Relaxed structures from a DFT study of the reaction Si-F + H2O → Si-OH + HF of one molecule with one Si-F bond in fluorosilicate glass (SiOF) with 7% F (modelled as Si36F8O68)

They can include metastable forms, forms that only their symmetry keeps from distorting, and reference structures, such as a clean host or a free molecule. Many lattices were held, and may come from another functional. Learned potentials proposed many of the starting structures, and made any amorphous part.

A cell of the film after the gas was taken out (8 F, 68 O and 36 Si atoms), relaxed in r2SCAN+rVV10:
112
Lattice="11.5914 -0.0916 -0.1831 -0.0939 12.4355 0.1593 -0.1826 0.161 11.8605" pbc="T T T"
O 5.038 0.084 -0.007
O 5.392 3.252 -0.042
O 10.669 0.813 0.337
F 5.924 7.224 0.286
Si 0.848 7.566 0.268
O 2.06 8.647 0.261
Si 8.945 4.281 0.398
O 1.452 6.086 0.492
O 8.92 11.169 0.588
Si 10.457 11.64 0.605
Si 2.855 5.361 0.767
Si 7.453 10.563 0.763
O 7.828 3.27 0.978
O 7.547 9.014 1.225
Si 6.269 3.049 1.285
O 2.586 3.856 1.279
O 11.432 7.842 1.287
Si 5.537 0.113 1.539
O 9.519 5.173 1.609
Si 6.595 7.768 1.61
O 6.127 1.572 1.881
F 3.612 6.168 1.903
O 6.584 11.407 1.853
O 11.125 11.23 2.007
O 7.42 6.571 2.297
F 5.788 4.09 2.373
F 0.912 2.274 2.462
O 5.442 8.224 2.639
Si 2.168 3.211 2.692
O 4.205 12.317 2.712
Si 8.812 5.971 2.834
Si 11.249 7.74 2.893
O 3.395 2.323 3.234
O 9.782 7.179 3.249
Si 10.762 10.705 3.483
O 11.289 9.187 3.583
Si 3.719 0.828 3.742
O 1.767 4.377 3.708
O 0.796 6.854 3.687
O 9.17 10.903 3.765
O 8.606 5.02 4.127
Si 5.287 7.923 4.214
O 2.351 0.196 4.272
Si 0.983 5.499 4.547
F 5.313 6.369 4.501
O 11.139 4.83 4.795
O 3.892 8.505 4.751
O -0.075 11.62 4.826
O 6.844 11.789 4.79
O 4.818 0.867 4.93
O 6.535 8.609 4.979
Si 8.389 11.409 5.099
Si 9.639 4.478 5.262
O 9.493 2.876 5.359
Si 1.411 11.7 5.425
O 2.047 10.22 5.489
O 9.256 0.243 5.551
Si 5.552 12.066 5.726
O 4.594 10.775 5.843
O 1.863 5.824 5.858
Si 3.484 9.602 5.863
O 8.355 10.165 6.146
Si 9.636 1.596 6.331
Si 7.457 8.834 6.278
O 8.392 7.553 6.46
O 9.359 5.159 6.708
O 11.147 1.551 6.909
O 1.404 12.329 6.905
O 3.034 3.859 7.244
O 6.064 12.427 7.212
Si 2.236 5.259 7.312
O 3.391 8.905 7.309
O 8.58 1.764 7.526
Si 8.948 6.489 7.53
F 6.521 8.999 7.548
Si 0.748 0.834 7.826
O 4.41 1.696 7.912
F 0.884 4.987 8.113
O 3.086 6.385 8.096
O 10.189 7.157 8.302
O 1.065 8.039 8.29
Si 5.513 0.623 8.387
Si 3.213 2.679 8.351
Si 2.683 7.933 8.375
O 1.841 1.84 8.451
O 7.784 6.17 8.605
Si 8.079 2.074 9.007
Si 11.296 8.093 8.975
O 10.887 9.672 9.004
O 0.005 12.332 9.13
O 7.856 3.646 9.187
O 6.682 1.306 9.269
O 4.74 11.914 9.471
Si 7.339 5.08 9.697
O 3.614 3.373 9.752
O 5.73 5.051 9.831
O 3.15 8.355 9.857
Si 0.088 10.959 9.963
O 9.182 1.579 10.069
O 1.644 10.519 10.12
F 0.099 2.388 10.493
Si 4.542 4.328 10.66
O -0.089 7.733 10.703
Si 2.653 9.502 10.885
Si 4.982 11.435 10.991
Si 10.323 2.108 11.078
O 8.076 5.376 11.12
O 6.482 10.849 11.204
O 11.048 11.09 11.244
O 3.594 5.459 11.316
O 3.931 10.296 11.422
O 9.973 3.559 11.672

A cell of the film with the gas or its products, at a minimum along the reaction's path (8 F, 2 H, 69 O and 36 Si atoms), relaxed in r2SCAN+rVV10:
115
Lattice="11.8931 -0.1358 -0.2051 -0.1372 11.8298 0.1637 -0.206 0.1629 12.0272" pbc="T T T"
F 10.101 0.437 -0.084
O 5.981 3.285 0.108
O 11.181 3.805 0.193
Si 0.718 3.206 0.658
O 0.483 1.617 0.796
F 3.083 11.783 0.781
O 7.194 7.978 0.871
O 6.179 5.587 1.34
O 2.368 7.022 1.331
Si 5.669 4.06 1.488
O 4.083 4.028 1.831
O 1.396 3.839 1.963
Si 6.616 6.992 1.996
H 9.859 3.008 2.141
Si 3.298 11.412 2.297
O 4.234 10.093 2.361
F 9.346 0.95 2.603
O 5.312 7.676 2.644
O 6.521 3.335 2.661
O 10.528 2.872 2.832
Si 2.764 4.086 2.784
O 4.138 0.85 2.854
Si 2.101 6.981 2.921
O 1.883 11.081 2.968
O 7.758 6.737 3.119
O 11.718 0.385 3.17
O 0.52 7.197 3.203
Si 4.405 8.808 3.333
H 10.708 3.667 3.356
O 11.631 9.575 3.412
O 2.62 5.544 3.469
O 2.957 8.156 3.648
Si 10.454 1.189 3.794
O 2.851 2.927 3.905
Si 0.568 11.068 3.9
Si 11.584 8.064 3.97
O 10.052 7.571 4.089
Si 3.877 1.708 4.211
Si 6.611 3.002 4.235
Si 8.48 7.419 4.403
O 7.796 1.97 4.555
O 7.776 8.836 4.696
O 5.125 9.282 4.702
O 5.239 2.36 4.753
O 9.624 0.204 4.875
O 6.881 11.262 4.86
O 11.144 2.167 4.961
O 6.921 4.369 5.036
Si 8.091 0.529 5.232
O 3.32 0.729 5.34
Si 6.565 9.736 5.258
O 0.996 11.129 5.469
F 9.471 4.24 5.596
O 0.464 8.161 5.586
O 8.265 6.49 5.72
Si 8.088 4.916 6
Si 2.048 0.276 6.222
Si 0.025 2.599 6.529
O 0.6 4.128 6.504
O 1.276 1.595 6.707
O 7.861 0.635 6.825
F 6.5 9.585 6.833
Si 0.311 8.106 7.179
O 10.808 8.716 7.355
O 7.791 4.503 7.522
O 2.749 5.422 7.487
O 10.966 2.307 7.619
Si 1.135 5.157 7.619
O 0.317 6.547 7.583
O 2.481 11.307 7.651
F 11.342 11.198 7.818
O 1.533 8.839 7.938
O 5.262 4.732 8.183
O 8.922 10.433 8.223
Si 10.453 9.96 8.313
Si 8.114 11.841 8.412
Si 3.919 5.518 8.615
Si 2.337 10.066 8.644
F 9.405 6.847 8.698
Si 6.761 4.588 8.768
O 4.327 7.045 8.898
O 9.164 1.064 9.056
Si 10.451 2.031 9.101
O 0.896 4.506 9.091
O 3.808 9.567 9.067
O 6.783 11.612 9.291
O 7.18 5.894 9.646
O 6.867 3.286 9.72
O 10.02 3.438 9.79
O 10.895 9.642 9.833
Si 4.274 8.286 9.925
O 3.336 4.866 9.994
Si 8.568 6.643 10.023
O 1.538 10.493 9.982
O 11.532 1.292 10.073
Si 1.774 4.783 10.421
O 5.708 8.531 10.589
O 8.279 8.089 10.654
Si 0.334 10.012 10.939
Si 6.48 11.641 10.876
O 9.436 5.709 11.015
O 1.301 6.183 11.083
O 3.217 7.991 11.114
F 4.926 11.424 11.071
Si 9.72 4.13 11.216
Si 7.006 2.835 11.28
O 6.998 1.228 11.372
Si 7.047 8.801 11.433
O 1.53 3.588 11.452
Si 11.435 0.665 11.57
O 7.259 10.4 11.573
O 0.719 8.656 11.716
Si 1.852 7.512 11.817
O 8.408 3.427 11.884
O 0.026 11.158 12.031

A cell of the film with the gas or its products, at a minimum along the reaction's path (8 F, 2 H, 69 O and 36 Si atoms), relaxed in r2SCAN+rVV10:
115
Lattice="11.8931 -0.1358 -0.2051 -0.1372 11.8298 0.1637 -0.206 0.1629 12.0272" pbc="T T T"
F 10.169 0.445 0.031
O 5.989 3.32 0.118
O 11.202 3.79 0.211
Si 0.748 3.233 0.681
O 0.571 1.634 0.824
F 3.177 11.78 0.794
O 7.153 8.091 0.912
O 6.185 5.652 1.3
O 2.425 7.048 1.365
Si 5.68 4.122 1.482
O 4.096 4.072 1.838
F 7.87 0.686 1.973
H 8.652 1.228 2.015
O 1.402 3.891 1.984
Si 6.618 7.04 2.002
Si 3.381 11.433 2.315
O 4.291 10.102 2.41
O 9.965 2.128 2.685
O 6.535 3.45 2.682
O 5.313 7.666 2.706
Si 2.777 4.114 2.796
O 4.212 0.879 2.866
H 9.619 3 2.906
Si 2.134 6.994 2.951
O 1.957 11.127 2.986
O 11.739 0.35 3.15
O 7.777 6.77 3.106
O 0.549 7.192 3.211
Si 4.423 8.815 3.385
O 2.66 5.564 3.505
O -0.17 9.711 3.616
O 2.962 8.184 3.69
Si 10.632 1.242 3.89
O 2.842 2.922 3.886
Si 0.643 11.066 3.906
Si 11.619 8.066 3.969
O 10.072 7.635 4.056
Si 3.904 1.742 4.208
Si 6.602 3.083 4.245
Si 8.509 7.45 4.386
O 7.763 2.019 4.545
O 9.571 0.231 4.603
O 7.789 8.857 4.706
O 5.225 2.457 4.765
O 5.132 9.277 4.764
O 6.857 11.279 4.872
O 11.264 2.215 5
Si 8.081 0.562 5.146
O 6.939 4.423 5.076
O 3.37 0.751 5.34
Si 6.579 9.747 5.284
O 1.027 11.188 5.483
F 9.488 4.216 5.6
O 0.475 8.159 5.597
O 8.345 6.514 5.704
Si 8.139 4.949 6.009
Si 2.109 0.31 6.24
O 0.664 4.177 6.547
Si 0.12 2.652 6.596
O 1.359 1.635 6.75
O 8.041 0.634 6.755
F 6.552 9.613 6.862
Si 0.347 8.134 7.192
O 10.85 8.747 7.373
O 7.858 4.574 7.543
O 2.794 5.47 7.511
O 0.357 6.587 7.63
O 11.035 2.329 7.657
Si 1.187 5.208 7.664
O 2.539 11.334 7.661
F 11.373 11.225 7.84
O 1.578 8.881 7.921
Si 8.31 0.03 8.216
O 5.32 4.808 8.164
Si 10.499 9.976 8.347
O 8.966 10.438 8.258
Si 3.968 5.549 8.634
Si 2.383 10.091 8.65
Si 6.811 4.669 8.772
F 9.497 6.908 8.795
O 4.344 7.075 8.941
O 9.196 1.089 9.047
Si 10.479 2.059 9.132
O 0.949 4.542 9.127
O 3.849 9.589 9.075
O 6.806 11.651 9.206
O 6.882 3.368 9.721
O 7.227 5.973 9.65
O 10.04 3.463 9.812
O 10.948 9.66 9.861
O 3.401 4.858 10.001
Si 4.324 8.326 9.952
O 1.58 10.517 9.987
O 11.538 1.311 10.122
Si 8.619 6.679 10.09
Si 1.842 4.807 10.45
O 5.776 8.56 10.566
O 8.339 8.112 10.754
Si 6.484 11.673 10.793
Si 0.391 10.036 10.962
F 4.934 11.415 10.968
O 9.442 5.707 11.078
O 1.4 6.223 11.098
O 3.296 8.055 11.172
O 6.955 1.27 11.271
Si 7 2.871 11.267
Si 9.728 4.123 11.259
O 1.574 3.623 11.485
Si 7.081 8.859 11.454
O 7.289 10.462 11.514
Si 11.488 0.688 11.622
O 0.784 8.684 11.74
O 8.409 3.411 11.886
Si 1.927 7.55 11.851
O 0.086 11.181 12.055

A cell of the film after the reaction, with the volatile product taken out (7 F, 1 H, 69 O and 36 Si atoms), relaxed in r2SCAN+rVV10:
113
Lattice="11.8931 -0.1358 -0.2051 -0.1372 11.8298 0.1637 -0.206 0.1629 12.0272" pbc="T T T"
F 10.137 0.443 -0.015
O 5.983 3.316 0.11
O 11.206 3.834 0.197
Si 0.73 3.25 0.689
O 0.533 1.654 0.824
F 3.168 11.77 0.816
O 7.214 8.068 0.905
O 6.193 5.647 1.303
O 2.422 7.059 1.358
Si 5.668 4.123 1.47
O 4.086 4.079 1.826
O 1.394 3.892 1.995
Si 6.649 7.031 1.998
Si 3.388 11.43 2.338
O 4.33 10.12 2.427
O 10.03 2.144 2.652
H 9.139 2.501 2.703
O 6.513 3.423 2.666
O 5.348 7.684 2.684
Si 2.773 4.121 2.794
O 4.216 0.888 2.874
Si 2.147 7.006 2.946
O 1.982 11.097 3.026
O 7.791 6.748 3.114
O 11.788 0.377 3.155
O 0.569 7.219 3.215
Si 4.453 8.816 3.384
O 11.717 9.593 3.441
O 2.669 5.574 3.499
O 2.993 8.186 3.679
Si 10.648 1.269 3.856
O 2.855 2.937 3.892
Si 0.652 11.078 3.932
Si 11.632 8.076 3.982
O 10.09 7.623 4.058
Si 3.902 1.749 4.219
Si 6.602 3.057 4.228
O 7.745 1.947 4.424
Si 8.536 7.407 4.396
O 9.603 0.243 4.6
O 7.807 8.801 4.749
O 5.231 2.451 4.782
O 5.159 9.255 4.772
O 6.915 11.232 4.846
O 11.298 2.203 4.998
Si 8.109 0.542 5.129
O 6.989 4.368 5.071
O 3.369 0.753 5.345
Si 6.607 9.716 5.298
O 1.027 11.196 5.512
O 0.486 8.16 5.611
F 9.512 4.129 5.689
O 8.396 6.451 5.701
Si 8.169 4.895 6.03
Si 2.111 0.324 6.258
O 0.676 4.196 6.543
Si 0.137 2.666 6.587
O 8.017 0.665 6.735
O 1.384 1.659 6.77
F 6.56 9.627 6.878
Si 0.345 8.144 7.205
O 10.849 8.767 7.376
O 2.785 5.501 7.528
O 7.829 4.551 7.557
O 11.053 2.355 7.652
Si 1.179 5.221 7.672
O 0.343 6.598 7.652
O 2.545 11.345 7.676
F 11.389 11.246 7.839
O 1.575 8.889 7.94
Si 8.315 0.072 8.202
O 5.293 4.792 8.184
O 8.974 10.483 8.233
Si 10.502 10.006 8.34
Si 3.958 5.567 8.651
F 9.424 6.894 8.725
Si 2.381 10.102 8.664
Si 6.784 4.639 8.784
O 4.372 7.088 8.942
O 9.198 1.136 9.02
Si 10.491 2.093 9.123
O 0.945 4.543 9.131
O 3.85 9.603 9.085
O 6.828 11.694 9.224
O 6.854 3.321 9.713
O 7.206 5.932 9.679
O 10.041 3.493 9.805
O 10.937 9.688 9.859
O 3.384 4.899 10.025
Si 4.313 8.333 9.96
O 1.578 10.528 10
O 11.534 1.332 10.116
Si 8.597 6.679 10.055
Si 1.822 4.82 10.463
O 5.747 8.575 10.614
O 8.315 8.126 10.69
Si 6.514 11.694 10.813
O 9.464 5.75 11.046
Si 0.379 10.055 10.967
F 4.96 11.462 10.986
O 1.354 6.231 11.106
Si 9.735 4.165 11.248
O 3.258 8.052 11.15
O 7.009 1.268 11.347
Si 7.009 2.878 11.271
O 1.57 3.634 11.499
Si 7.085 8.857 11.45
O 7.298 10.462 11.525
Si 11.464 0.706 11.614
O 0.761 8.7 11.747
Si 1.896 7.557 11.848
O 8.401 3.471 11.867
O 0.074 11.203 12.055

A cell of the film after the reaction, with the volatile product taken out (7 F, 1 H, 69 O and 36 Si atoms), relaxed in r2SCAN+rVV10:
113
Lattice="11.8931 -0.1358 -0.2051 -0.1372 11.8298 0.1637 -0.206 0.1629 12.0272" pbc="T T T"
F 10.181 0.539 0.102
O 5.968 3.353 0.101
O 11.182 3.793 0.2
Si 0.742 3.281 0.688
O 0.599 1.678 0.847
F 3.228 11.792 0.845
O 7.174 8.082 0.908
O 6.166 5.665 1.331
O 2.452 7.093 1.383
Si 5.652 4.135 1.479
O 4.066 4.085 1.828
H 9.613 2.015 1.949
O 1.377 3.978 1.977
Si 6.633 7.048 2.018
Si 3.406 11.471 2.377
O 4.327 10.149 2.507
O 6.489 3.413 2.656
O 5.345 7.709 2.722
O 9.962 2.331 2.792
Si 2.754 4.146 2.795
O 4.241 0.922 2.915
Si 2.157 7.025 2.969
O 1.968 11.184 3.019
O 11.71 0.385 3.116
O 7.795 6.773 3.114
O 0.577 7.233 3.229
Si 4.452 8.83 3.44
O 2.68 5.592 3.518
O -0.154 9.753 3.614
O 2.988 8.203 3.72
Si 10.613 1.309 3.857
O 2.778 2.934 3.864
Si 0.628 11.127 3.908
O 10.095 7.668 4.038
Si 11.638 8.111 3.973
Si 3.878 1.805 4.235
Si 6.581 3.084 4.226
Si 8.552 7.409 4.4
O 7.636 1.92 4.494
O 9.564 0.274 4.579
O 5.16 2.592 4.786
O 7.805 8.782 4.796
O 5.155 9.233 4.84
O 6.906 11.201 4.921
O 11.298 2.2 5.004
O 7.018 4.4 5.038
Si 8.082 0.541 5.162
O 3.361 0.806 5.369
Si 6.607 9.685 5.364
O 0.996 11.266 5.488
O 0.475 8.225 5.613
F 9.522 4.083 5.732
O 8.463 6.434 5.693
Si 8.19 4.886 6.022
Si 2.094 0.355 6.259
Si 0.113 2.672 6.603
O 0.651 4.201 6.558
O 8.057 0.657 6.771
O 1.364 1.675 6.807
F 6.568 9.577 6.943
Si 0.326 8.166 7.204
O 10.826 8.773 7.393
O 7.811 4.563 7.547
O 2.772 5.509 7.523
O 0.327 6.613 7.617
O 11.024 2.35 7.665
Si 1.164 5.24 7.669
O 2.521 11.343 7.658
F 11.362 11.248 7.873
O 1.549 8.898 7.963
Si 8.313 0.065 8.241
O 5.281 4.802 8.191
O 8.956 10.466 8.298
Si 10.488 9.998 8.374
Si 3.947 5.586 8.643
Si 2.364 10.117 8.666
Si 6.777 4.652 8.78
F 9.455 6.885 8.776
O 4.361 7.11 8.922
O 9.195 1.121 9.077
Si 10.472 2.103 9.142
O 0.924 4.595 9.142
O 3.834 9.62 9.084
O 6.807 11.705 9.236
O 6.856 3.336 9.717
O 7.201 5.946 9.674
O 10.014 3.512 9.801
Si 4.31 8.349 9.948
O 10.945 9.674 9.886
O 3.372 4.936 10.025
O 1.572 10.559 10.007
Si 8.589 6.679 10.082
O 11.524 1.373 10.153
Si 1.813 4.861 10.466
O 5.751 8.593 10.587
O 8.311 8.127 10.716
Si 6.483 11.693 10.821
Si 0.385 10.074 10.984
F 4.932 11.44 10.987
O 9.422 5.737 11.093
O 1.351 6.26 11.14
O 3.272 8.059 11.152
Si 6.983 2.883 11.273
Si 9.71 4.154 11.258
O 6.956 1.272 11.359
O 1.564 3.662 11.487
Si 7.072 8.866 11.455
O 7.284 10.473 11.534
Si 11.497 0.745 11.648
O 0.79 8.737 11.782
O 8.397 3.421 11.882
Si 1.915 7.583 11.873
O 0.062 11.227 12.066

A cell of the film with the gas or its products, at a minimum along the reaction's path (8 F, 2 H, 69 O and 36 Si atoms), relaxed in r2SCAN+rVV10:
115
Lattice="12.0532 0.0236 -0.2607 0.0233 12.0602 -0.1696 -0.2632 -0.1715 11.6149" pbc="T T T"
O 5.648 3.78 -0.1
Si 4.12 11.289 -0.004
O 10.886 2.67 0.212
O 3.08 7.356 0.151
O 8.962 0.905 0.533
O 11.166 8.348 0.583
O 5.604 11.014 0.602
O 7.162 7.08 0.683
O 3.524 2.577 0.989
O 3.174 0.011 1.237
Si 4.659 3.733 1.163
Si 9.892 1.977 1.302
O 3.949 5.149 1.327
Si 3.285 6.591 1.552
Si 2.963 1.421 1.983
O 8.879 3.023 1.994
Si 7.871 7.03 2.136
Si 10.691 8.372 2.122
Si 6.103 11.27 2.108
O 1.807 6.477 2.17
O 9.116 8.052 2.226
O 1.409 1.613 2.324
F 7.478 10.53 2.324
O 10.832 1.291 2.406
O 8.419 5.54 2.389
O 5.522 3.335 2.493
O 6.279 0.784 2.574
O 4.252 7.37 2.6
O 11.007 9.849 2.71
O 11.536 7.24 2.918
Si 8.918 4.202 3.095
O 4.958 10.662 3.055
Si 5.426 1.945 3.333
O 6.787 7.367 3.281
Si 0.226 1.322 3.379
O 3.859 1.495 3.354
Si 0.93 6.578 3.508
O 10.433 4.34 3.61
Si 5.284 7.345 3.851
O 0.44 11.916 3.858
Si 11.501 10.713 3.978
O 0.829 5.081 4.101
O 2.73 9.863 4.311
O 7.992 3.84 4.373
Si 11.793 4.062 4.412
Si 4.33 10.095 4.41
O 0.225 2.511 4.48
O 1.681 7.491 4.612
O 5.023 8.672 4.738
O 10.221 11.315 4.748
O 6.057 2.129 4.807
O 5.049 6.092 4.865
O 8.624 1.368 5.066
Si 7.553 2.565 5.246
Si 1.727 8.977 5.232
O 0.273 9.689 5.215
O 4.597 11.145 5.591
F 7.457 9.934 5.71
Si 9.607 0.38 5.897
O 11.602 4.388 5.988
F 11.424 6.98 6.043
F 10.784 1.25 6.495
Si 4.806 5.902 6.455
O 3.727 4.698 6.719
H 11.486 9.47 6.689
F 7.506 2.946 6.778
O 2.184 8.901 6.781
O 8.831 11.766 6.939
Si -0.124 5.689 7.113
O 4.188 7.23 7.124
Si 7.68 10.659 7.106
O 6.189 5.568 7.206
Si 4.773 11.175 7.189
O 1.46 5.891 7.366
O 11.051 9.661 7.533
O 6.331 11.458 7.506
Si 2.575 4.821 7.846
Si 3.408 8.479 7.758
O 3.802 0.29 7.92
O 4.404 9.751 7.863
O 1.783 3.46 8.195
O 8.048 9.523 8.186
H 11.769 9.694 8.178
O 8.56 5.514 8.258
O 11.197 5.622 8.263
Si 6.983 5.375 8.595
O 6.64 3.94 9.245
F 3.301 5.31 9.176
Si 9.88 5.569 9.179
O 2.898 8.112 9.244
Si 3.636 0.99 9.362
O 4.532 2.336 9.389
O 11.752 2.483 9.364
Si 1.274 2.737 9.555
O 2.088 1.357 9.668
O 9.292 1.641 9.746
O 6.643 6.516 9.678
Si 8.39 9.812 9.747
O 8.033 11.367 9.952
O 9.911 4.237 10.077
O 9.89 6.867 10.144
O 9.932 9.524 10.139
Si 10.408 2.714 10.231
Si 5.855 2.88 10.154
F 0.084 8.177 10.214
O 4.113 -0.062 10.471
O 6.785 1.61 10.506
Si 8.181 0.817 10.61
Si 10.696 8.187 10.614
O 7.508 8.847 10.675
F 1.611 3.716 10.76
O 5.035 8.13 10.844
Si 3.441 8.271 10.761
Si 6.534 7.583 10.874
O 3.072 9.762 11.264

A cell of the film with the gas or its products, at a minimum along the reaction's path (8 F, 2 H, 69 O and 36 Si atoms), relaxed in r2SCAN+rVV10:
115
Lattice="12.0532 0.0236 -0.2607 0.0233 12.0602 -0.1696 -0.2632 -0.1715 11.6149" pbc="T T T"
O 5.664 3.703 -0.1
Si 4.091 11.265 0.01
O 3.263 7.289 0.132
O 10.885 2.582 0.188
O 8.954 0.829 0.534
O 11.061 8.524 0.54
O 5.591 11.037 0.599
O 7.087 7.19 0.732
O 3.522 2.547 1.002
O 3.145 -0.009 1.246
Si 4.685 3.674 1.171
Si 9.885 1.915 1.288
O 4.001 5.099 1.371
Si 3.373 6.56 1.559
O 8.872 2.985 1.944
Si 2.955 1.4 2.001
O 1.87 6.515 2.129
Si 7.859 7.031 2.145
Si 10.671 8.423 2.104
Si 6.095 11.215 2.114
O 9.117 8.032 2.248
O 1.406 1.612 2.349
O 8.382 5.512 2.273
F 7.459 10.443 2.284
O 10.824 1.251 2.404
O 5.556 3.257 2.486
O 6.298 0.708 2.649
O 4.314 7.329 2.633
O 11.57 7.266 2.794
O 10.971 9.869 2.763
Si 8.891 4.192 3.015
O 4.944 10.576 3.034
Si 0.211 1.317 3.391
O 3.865 1.454 3.364
Si 5.436 1.891 3.359
Si 0.942 6.584 3.435
O 6.834 7.313 3.357
O 10.402 4.366 3.534
Si 5.321 7.307 3.902
O 0.444 11.921 3.887
O 0.808 5.073 3.983
Si 11.499 10.726 4.029
O 7.966 3.847 4.298
Si 11.76 4.094 4.342
O 2.731 9.796 4.316
Si 4.327 10.045 4.41
O 0.174 2.532 4.464
O 1.631 7.457 4.609
O 6.06 2.125 4.83
O 5.044 8.641 4.776
O 10.241 11.362 4.804
O 5.068 6.056 4.911
O 8.639 1.399 5.044
Si 7.564 2.59 5.216
Si 1.703 8.941 5.238
O 0.274 9.688 5.241
F 7.434 10.086 5.604
O 4.584 11.133 5.563
Si 9.623 0.447 5.923
O 11.564 4.473 5.904
F 11.394 7.065 6.17
F 10.747 1.38 6.517
Si 4.792 5.863 6.495
F 7.552 3.017 6.737
O 3.69 4.673 6.73
O 2.162 8.848 6.785
Si 11.898 5.726 6.859
O 8.794 11.851 6.948
Si 7.648 10.734 7.037
O 4.181 7.199 7.151
Si 4.736 11.165 7.164
O 6.153 5.511 7.274
O 1.43 5.875 7.38
H -0.025 10.083 7.414
O 6.289 11.471 7.5
O 11.604 10.835 7.628
Si 3.396 8.457 7.76
O 4.39 9.732 7.826
O 3.752 0.264 7.9
Si 2.536 4.793 7.854
O 8.063 9.541 8.045
O 1.738 3.43 8.182
O 8.523 5.524 8.323
O 11.16 5.541 8.261
H 11.268 10.443 8.446
Si 6.954 5.293 8.653
O 6.67 3.821 9.247
F 3.255 5.275 9.189
Si 9.866 5.504 9.211
O 11.711 2.429 9.328
O 2.901 8.113 9.255
Si 3.594 0.943 9.353
O 4.519 2.27 9.397
Si 1.23 2.698 9.538
Si 8.434 9.737 9.613
O 2.059 1.332 9.669
O 9.262 1.564 9.739
O 6.561 6.367 9.79
O 10.014 9.419 9.853
O 8.077 11.265 9.947
O 9.868 4.156 10.078
Si 10.381 2.637 10.213
Si 5.855 2.782 10.159
O 9.943 6.777 10.21
F 0.137 8.06 10.257
O 4.052 -0.131 10.449
O 6.757 1.486 10.506
O 7.64 8.701 10.537
Si 8.171 0.724 10.61
Si 10.72 8.145 10.577
F 1.544 3.678 10.75
O 5.105 8.261 10.728
Si 3.496 8.272 10.751
Si 6.54 7.567 10.856
O 3.059 9.715 11.332

A cell of the film with the gas or its products, at a minimum along the reaction's path (8 F, 2 H, 69 O and 36 Si atoms), relaxed in r2SCAN+rVV10:
115
Lattice="12.0532 0.0236 -0.2607 0.0233 12.0602 -0.1696 -0.2632 -0.1715 11.6149" pbc="T T T"
O 3.267 9.994 -0.159
O 10.61 2.907 0.038
O 5.834 3.656 -0.02
Si 4.012 11.412 0.017
O 3.295 7.383 0.097
O 8.904 0.933 0.424
O 10.951 8.579 0.493
O 5.546 11.297 0.547
O 7.045 7.398 0.736
O 3.633 2.667 1.064
Si 9.795 2.064 1.163
Si 4.812 3.766 1.211
O 3.088 0.151 1.26
O 4.172 5.226 1.298
Si 3.431 6.633 1.522
Si 2.999 1.554 2.046
O 8.776 3.001 1.99
O 10.879 1.402 2.144
O 8.266 5.553 2.142
O 1.942 6.501 2.115
Si 7.821 7.107 2.127
Si 10.654 8.482 2.07
F 7.457 10.541 2.122
Si 6.1 11.344 2.056
O 9.122 8.04 2.307
O 1.465 1.864 2.375
O 5.62 3.378 2.575
O 4.322 7.439 2.613
O 6.345 0.797 2.711
O 11.646 7.381 2.713
O 10.934 9.955 2.68
Si 8.841 4.296 2.949
O 4.969 10.632 2.949
Si 0.184 1.471 3.267
O 3.92 1.549 3.407
Si 5.492 1.991 3.418
O 10.38 4.549 3.354
Si 0.992 6.68 3.404
O 6.821 7.332 3.375
O 0.402 -0.011 3.874
Si 5.302 7.387 3.904
Si 11.509 10.849 3.894
O 0.789 5.193 4.009
O 8.005 4.018 4.311
Si 11.674 4.223 4.253
O 2.772 9.953 4.316
O 0.017 2.637 4.386
Si 4.373 10.152 4.355
O 1.695 7.604 4.537
O 10.268 11.526 4.67
O 5.064 8.745 4.753
O 6.139 2.235 4.882
O 4.971 6.166 4.93
O 8.738 1.609 5.096
O 0.291 9.843 5.124
Si 1.71 9.086 5.192
Si 7.624 2.77 5.25
F 7.561 10.152 5.46
O 4.705 11.258 5.472
F 11.367 7.179 5.694
O 11.394 4.575 5.814
Si 9.7 0.565 5.865
F 10.892 1.359 6.531
Si 4.609 5.974 6.499
Si 11.679 5.938 6.636
O 3.42 4.871 6.678
F 7.619 3.225 6.761
O 2.115 9.006 6.762
Si 7.769 10.756 6.911
O 8.933 11.863 6.868
Si 4.86 11.273 7.073
O 4.094 7.347 7.166
O 5.897 5.516 7.337
O 1.169 6.049 7.355
O 6.425 11.493 7.398
Si 3.357 8.643 7.739
O 4.395 9.879 7.748
O 3.973 0.431 7.813
Si 2.291 4.987 7.837
O 10.719 6.059 7.887
O 8.159 9.555 7.907
O 1.575 3.596 8.182
O 8.222 5.82 8.391
Si 6.713 5.376 8.716
Si 9.681 5.676 9.043
F 3.046 5.518 9.132
O 6.597 3.857 9.245
Si 3.568 1.004 9.259
O 1.984 1.29 9.278
O 2.846 8.383 9.267
O 11.7 2.407 9.351
O 4.407 2.363 9.52
Si 1.206 2.684 9.465
Si 8.467 9.715 9.493
O 9.237 1.559 9.605
O 9.793 4.171 9.556
H 0.647 8.477 9.689
O 10.031 9.374 9.753
O 6.216 6.364 9.9
O 8.111 11.236 9.888
Si 10.282 2.728 10.03
Si 5.835 2.785 10.164
F 0.448 5.421 10.199
H 0.5 6.387 10.218
O 6.715 1.435 10.327
O 9.891 6.735 10.255
O 0.179 7.894 10.3
O 7.619 8.643 10.327
O 3.869 -0.105 10.375
Si 8.155 0.721 10.487
Si 10.685 8.119 10.542
O 5.086 8.504 10.721
F 1.744 3.345 10.794
Si 6.45 7.66 10.831
Si 3.481 8.437 10.776
